Relaxed surfaces of NaNi4H8 (I-4m2)

Miller indices refer to the conventional cell with roughly a = 5.3 Å, c = 8.9 Å. A slab's termination, or an adsorbate's site, needn't be the most stable one. Unless it was free, the lattice is the bulk crystal's, which may come from another functional.

A (001) slab (24 H, 3 Na and 12 Ni atoms), relaxed in r2SCAN with the first 17 atoms held:
39
Lattice="5.2154 0 0 0 5.2154 0 0 0 26.5422" pbc="T T F"
H 1.341 1.267 11.317
H 3.874 1.267 11.317
H 1.341 3.949 11.317
H 3.874 3.949 11.317
Ni 2.608 1.309 12.241
Ni 2.608 3.906 12.241
Na 0 0 13.271
H 1.472 1.472 13.271
H 3.743 1.472 13.271
H 1.472 3.743 13.271
H 3.743 3.743 13.271
Ni 1.309 2.608 14.302
Ni 3.906 2.608 14.302
H 1.267 1.341 15.225
H 3.949 1.341 15.225
H 1.267 3.874 15.225
H 3.949 3.874 15.225
H 0.858 2.608 8.308
H 4.357 2.608 8.308
Ni 0 1.429 8.964
Ni 0 3.786 8.964
H 1.45 0.887 9.086
H 3.765 0.887 9.086
H 1.45 4.329 9.086
H 3.765 4.329 9.086
Na 2.608 2.608 9.714
Ni 1.391 0 10.378
Ni 3.824 0 10.378
Ni 0 1.391 16.164
Ni 0 3.824 16.164
Na 2.608 2.608 16.828
H 0.887 1.45 17.457
H 4.329 1.45 17.456
H 0.887 3.765 17.456
H 4.329 3.765 17.457
Ni 1.429 0 17.578
Ni 3.786 0 17.578
H 2.608 0.858 18.235
H 2.608 4.357 18.235
